Relaxed structures: amorphous Zr73Hf19Si8 oxide

A learned potential made each cell by melting and quenching, and DFT then relaxed it at 0 K.

A cell of the glass, with its volume free (Hf6O66Si3Zr24), relaxed in r2SCAN+rVV10:
99
Lattice="10.6362 0 0 0 10.6362 0 0 0 10.6362" pbc="T T T"
O 7.453 3.814 0.044
O 6.838 8.369 0.093
O 10.235 3.259 0.203
O 4.023 9.035 0.307
Zr 4.233 4.931 0.368
O 0.942 7.742 0.695
Zr 1.315 2.653 0.87
Zr 0.488 9.83 1.042
O 5.867 5.965 1.118
Hf 8.082 9.808 1.308
Zr 3.61 0.247 1.361
O 5.305 3.435 1.385
O 8.835 5.578 1.36
O 3.222 6.44 1.397
Hf 5.186 7.812 1.569
O 9.861 0.833 1.683
Si 1.774 6.987 1.87
O 3.016 2.1 2.046
Hf 7.161 4.454 2.039
O 5.294 0.914 2.243
O 9.551 8.674 2.185
O 6.705 8.774 2.445
O 0.812 5.833 2.49
O 1.72 10.559 2.513
O 8.379 2.938 2.6
Si 9.729 2.103 2.773
O 0.513 3.005 2.761
O 4.214 9.318 2.84
Zr 9.391 6.669 2.969
O 2.005 8.014 3.074
O 7.857 0.189 3.158
Zr 4.406 2.566 3.488
O 7.497 6.013 3.463
O 4.848 6.892 3.509
O 5.939 3.956 3.732
Zr 5.906 10.191 3.747
O 3.104 4.015 3.992
Zr 1.253 4.707 4.247
O 9.809 4.996 4.188
O 10.056 1.449 4.271
Zr 3.415 7.918 4.536
Hf 1.403 0.38 4.579
O 10.623 9.557 4.75
O 3.268 1.115 4.808
Zr 5.948 5.685 4.769
O 5.801 1.372 4.85
Zr 8.845 10.413 4.86
O 9.647 7.309 4.971
O 1.872 6.518 5.215
O 7.311 9.2 5.209
O 4.854 9.293 5.308
O 2.303 9.39 5.639
O 8.284 3.506 5.997
Zr 9.045 5.487 6.025
O 0.528 4.086 6.092
O 7.305 6.547 6.095
Zr 0.58 8.021 6.058
O 4.676 6.79 6.154
O 0.699 1.004 6.449
O 5.769 4.31 6.427
O 8.394 0.979 6.463
Zr 6.559 2.367 6.477
Hf 4.145 0.193 6.591
Zr 6.196 8.403 6.748
Zr 9.939 2.498 6.888
O 4.539 2.125 7.148
O 6.132 0.011 7.25
O 10.304 6.536 7.29
O 10.562 9.234 7.645
O 3.042 4.518 7.67
Zr 4.824 5.44 7.802
O 4.376 8.954 7.776
Zr 1.087 4.985 7.983
O 2.814 0.529 8.08
O 9.57 4.228 8.085
O 1.8 7.239 8.073
O 7.676 8.847 8.249
O 1.242 2.746 8.381
Hf 0.853 0.319 8.478
O 6.986 2.128 8.501
O 6.262 6.85 8.501
Zr 7.908 0.28 8.564
O 9.689 1.26 8.609
Zr 3.273 2.562 8.684
Zr 0.012 7.726 9.239
Zr 3.238 8.27 9.181
O 5.013 3.896 9.316
Si 7.357 7.668 9.372
O 3.964 6.409 9.529
O 8.722 6.832 9.555
O 1.457 9.302 9.649
O 0.432 5.716 9.741
Zr 9.204 4.704 10.116
O 4.274 1.394 10.242
O 9.519 9.54 10.311
Zr 6.128 2.269 10.414
O 2.602 3.797 10.489
O 7.269 0.534 10.552
O 1.471 0.845 10.61

A cell of the glass, with its volume free (Hf6O66Si3Zr24), relaxed in r2SCAN+rVV10:
99
Lattice="10.7392 0 0 0 10.7392 0 0 0 10.7392" pbc="T T T"
O 3.94 2.792 0.21
Zr 9.428 8.683 0.295
O 5.618 10.148 0.372
Si 6.834 0.457 0.548
Zr 6.305 8.019 0.468
O 3.209 10.718 0.487
O 0.614 0.89 0.74
O 5.564 6.29 0.793
Zr 4.979 4.441 0.864
O 9.302 2.512 1.12
O 8.119 7.554 1.147
O 8.245 10.481 1.115
Zr 10.626 4.366 1.242
Si 2.302 6.642 1.192
Hf 2.45 1.852 1.257
O 0.762 6.147 1.291
O 6.529 1.613 1.587
O 10.55 9.387 1.847
O 3.173 5.369 1.853
Zr 9.895 0.688 2.01
O 2.488 8.058 2.024
Zr 3.783 9.701 2.133
O 9.076 5.039 2.165
O 1.262 3.245 2.28
O 5.551 8.582 2.341
O 6.084 4 2.509
O 2.219 0.418 2.766
O 3.834 2.489 2.888
Hf 7.569 5.088 3.339
O 4.973 0.078 3.419
Zr 6.124 2.078 3.486
Zr 0.849 9.12 3.617
Zr 2.723 4.123 3.657
O 6.47 6.692 3.879
O 10.34 0.129 3.982
Zr 6.54 9.036 4.036
O 0.401 7.32 4.071
O 7.444 0.274 4.16
O 2.856 9.423 4.152
O 7.702 3.222 4.3
Zr 3.342 0.942 4.483
O 4.294 4.826 4.531
O 8.524 8.469 4.462
O 1.266 4.796 4.921
O 2.206 2.506 5.033
O 8.755 5.662 4.991
O 5.098 1.945 5.243
O 5.161 8.51 5.412
Zr 5.253 6.231 5.505
Si 8.563 7.228 5.529
Zr 8.972 0.405 5.584
O 9.941 2.332 5.821
Zr 0.897 6.538 5.852
O 3.023 6.816 5.959
O 1.176 8.848 6.044
Hf 3.253 8.877 6.075
Zr 8.414 3.718 6.225
O 3.671 0.124 6.317
O 6.518 4.731 6.302
O 7.139 7.255 6.287
Hf 0.98 3.305 6.436
O 9.714 7.359 6.695
O 7.584 1.564 6.881
O 7.817 9.712 6.895
O 10.263 4.735 6.961
Zr 5.374 1.283 7.148
O 10.151 10.534 7.188
O 5.065 6.533 7.595
O 2.36 4.529 7.658
O 1.578 2.06 7.849
O 5.135 3.133 7.906
O 1.065 6.819 7.931
Zr 6.568 8.3 7.969
O 3.036 8.53 8.06
Zr 0.546 8.937 8.09
O 5.601 10.17 8.056
O 8.104 4.077 8.23
Zr 6.129 4.891 8.395
Hf 8.407 0.06 8.516
Zr 3.082 6.415 8.473
Zr 9.546 5.943 8.55
O 3.957 1.163 8.757
O 7.572 6.542 8.813
O 9.509 1.867 8.92
Zr 3.231 3.087 8.965
O 1.74 10.267 9.04
Hf 0.588 1.168 9.397
Zr 3.907 9.994 9.374
O 4.22 4.937 9.5
O 10.19 7.628 9.512
O 5.102 8.171 9.543
O 7.696 9.105 9.592
O 10.03 10.174 9.624
O 7.224 1.183 9.865
Zr 8.341 3.067 10.112
O 9.82 4.62 10.098
O 1.543 2.798 10.289
O 6.594 4.03 10.326
O 2.63 6.926 10.378

A cell of the glass, with its volume free (Hf6O66Si3Zr24), relaxed in r2SCAN+rVV10:
99
Lattice="10.6345 0 0 0 10.6345 0 0 0 10.6345" pbc="T T T"
Si 2.944 0.15 0.235
O 5.256 6.387 0.239
O 6.449 9.515 0.274
O 3.58 3.69 0.508
O 1.089 4.626 0.511
O 8.768 0.54 0.57
O 1.437 10.375 0.609
O 2.904 6.943 0.798
O 0.334 7.054 0.834
Hf 4.803 8.282 0.993
O 6.688 2.056 1.098
O 0.902 2.162 1.121
O 7.687 5.889 1.061
O 4.121 0.798 1.205
O 9.072 3.248 1.17
Zr 9.051 7.463 1.167
Hf 6.922 0.198 1.879
Zr 10.579 0.448 1.864
Zr 3.75 5.255 1.914
O 3.195 9.116 2.019
Zr 7.488 4.035 2.11
Zr 0.224 3.876 2.189
O 5.439 4.056 2.316
Zr 1.629 7.831 2.272
O 10.41 8.941 2.468
O 5.604 9.333 2.612
O 1.675 5.689 2.686
O 4.742 6.938 2.65
O 7.888 8.044 2.74
O 9.35 5.029 2.969
Hf 3.879 0.054 3.229
O 8.474 0.183 3.167
O 1.664 0.236 3.268
O 5.686 1.05 3.441
O 10.284 1.918 3.355
O 7.365 2.952 3.788
O 3.674 4.654 3.95
Zr 6.135 7.615 3.932
O 3.429 1.918 4.011
O 1.136 3.67 4.04
Zr 5.143 3.053 4.125
O 6.977 5.803 4.116
Zr 9.111 9.007 4.179
O 2.131 7.511 4.254
Zr 1.457 1.731 4.633
Hf 1.918 5.38 4.712
Zr 8.743 1.669 4.822
Zr 8.774 5.397 4.907
O 9.831 7.257 4.881
O 4.147 9.569 4.884
O 7.232 9.07 5.04
O 9.848 10.415 5.373
O 8.756 3.594 5.751
O 5.297 7.63 5.914
Hf 3.049 8.121 5.934
O 5.499 3.69 6.046
O 1.927 0.411 6.143
O 10.438 1.935 6.136
O 7.321 0.987 6.17
O 0.215 5.194 6.165
Zr 5.79 9.963 6.243
O 3.019 6.104 6.28
O 2.745 3.058 6.364
O 1.171 8.488 6.615
O 4.896 1.066 6.73
O 8.273 6.371 6.702
Zr 10.23 7.3 7.07
Zr 0.08 0 7.305
Zr 6.465 2.435 7.385
Zr 10.173 3.543 7.396
Zr 3.841 4.549 7.38
Zr 3.017 1.354 7.51
Zr 6.596 7.033 7.512
O 3.876 9.388 7.464
O 9.394 9.025 7.755
O 6.611 9.111 7.921
O 8.168 3.28 8.121
O 5.291 5.705 8.066
O 1.144 2.099 8.182
O 4.677 2.953 8.521
O 1.719 10.183 8.595
O 9.297 0.796 8.661
O 10.549 6.287 8.717
O 2.571 7.521 8.737
Si 2.881 9.069 8.705
O 2.329 4.618 8.817
O 6.668 1.352 9.237
O 7.407 6.678 9.336
Zr 7.997 9.931 9.307
O 10.209 3.387 9.466
O 3.146 1.39 9.757
Zr 1.489 6.224 9.906
Zr 8.485 2.362 10.019
Zr 1.591 3.002 10.004
O 3.679 9.47 10.119
O 6.579 4.09 10.346
Si 6.656 5.737 10.391
O 9.048 8.699 10.393
Hf 5.054 2.488 10.526

A cell of the glass, with its volume free (Hf6O66Si3Zr24), relaxed in r2SCAN+rVV10:
99
Lattice="10.7191 0 0 0 10.7191 0 0 0 10.7191" pbc="T T T"
O 6.635 4.256 0.2
O 6.075 9.901 0.2
O 3.294 10.569 0.312
O 7.865 1.361 0.403
O 3.033 2.941 0.354
Zr 0.862 3.186 0.429
O 9.966 4.564 0.649
O 0.849 9.466 0.625
Zr 10.065 0.211 0.923
O 5.086 1.596 0.871
Zr 8.313 3.302 0.992
O 1.694 6.742 1.103
Zr 4.895 3.704 1.155
Hf 3.874 6.852 1.346
O 8.391 9.725 1.352
O 1.206 1.352 1.527
Zr 6.639 0.318 1.77
Hf 3.214 1.062 1.926
O 9.584 1.984 2.156
O 3.931 5.082 2.335
O 5.501 7.472 2.312
O 6.578 2.804 2.432
O 1.22 3.846 2.387
O 10.059 7.185 2.396
Zr 1.12 8.322 2.353
O 3.148 8.35 2.525
O 8.27 4.558 2.822
O 4.68 10.701 2.883
O 10.445 9.913 2.958
O 3.757 2.627 3.151
Zr 8.685 8.754 3.17
Zr 0.496 2.154 3.415
O 6.912 9.767 3.364
O 2.085 0.591 3.736
Si 7.097 3.765 3.68
Zr 4.99 8.831 3.67
Zr 2.579 4.552 3.818
Zr 9.764 5.668 3.893
O 8.111 7.025 4.128
O 1.123 5.931 4.234
O 6.044 4.833 4.262
O 10.112 3.708 4.403
O 1.222 8.423 4.392
O 10.217 1.094 4.83
O 7.544 2.834 4.906
O 1.921 3.011 4.967
Zr 3.323 1.542 5.091
O 3.56 5.828 5.218
O 3.583 8.8 5.24
O 9.131 9.18 5.175
Hf 0.316 9.982 5.198
O 6.101 8.565 5.569
Zr 9.319 2.502 5.916
Zr 2.094 7.241 5.879
O 4.561 3.052 5.971
O 9.417 6.052 5.994
Zr 5.251 4.987 6.099
Zr 7.827 7.671 6.093
O 4.854 0.523 6.169
O 1.815 0.541 6.369
O 0.57 8.713 6.787
Hf 4.646 9.309 6.897
O 7.898 1.668 7.085
O 1.108 5.916 7.078
Hf 5.919 1.998 7.209
O 10.145 3.786 7.175
Si 10.327 5.372 7.218
O 6.516 6.322 7.153
O 10.261 1.145 7.515
O 6.548 3.917 7.555
O 3.458 7.739 7.566
Si 1.152 1.003 7.816
O 4.048 5.14 7.864
O 8.443 8.485 7.868
O 1.907 2.286 8.426
O 5.844 8.624 8.43
O 3.711 10.266 8.523
O 9.529 5.802 8.605
Zr 10.331 8.828 8.6
O 6.575 0.621 8.728
O 4.655 2.363 8.837
O 1.079 10.411 8.817
Zr 7.548 5.007 8.935
Zr 4.828 6.792 8.869
Zr 8.625 1.38 8.986
Zr 3.114 3.831 9.074
O 1.092 7.667 9.326
O 8.437 3.332 9.515
O 9.155 10.218 9.672
Hf 4.884 0.549 9.827
O 1.378 4.691 9.834
O 6.761 6.717 9.833
Zr 7.462 8.686 9.798
Zr 2.446 9.21 9.82
O 10.356 1.79 10.28
O 9.337 7.722 10.267
O 3.935 7.887 10.325
O 4.254 5.267 10.442
Zr 0.075 6.313 10.574
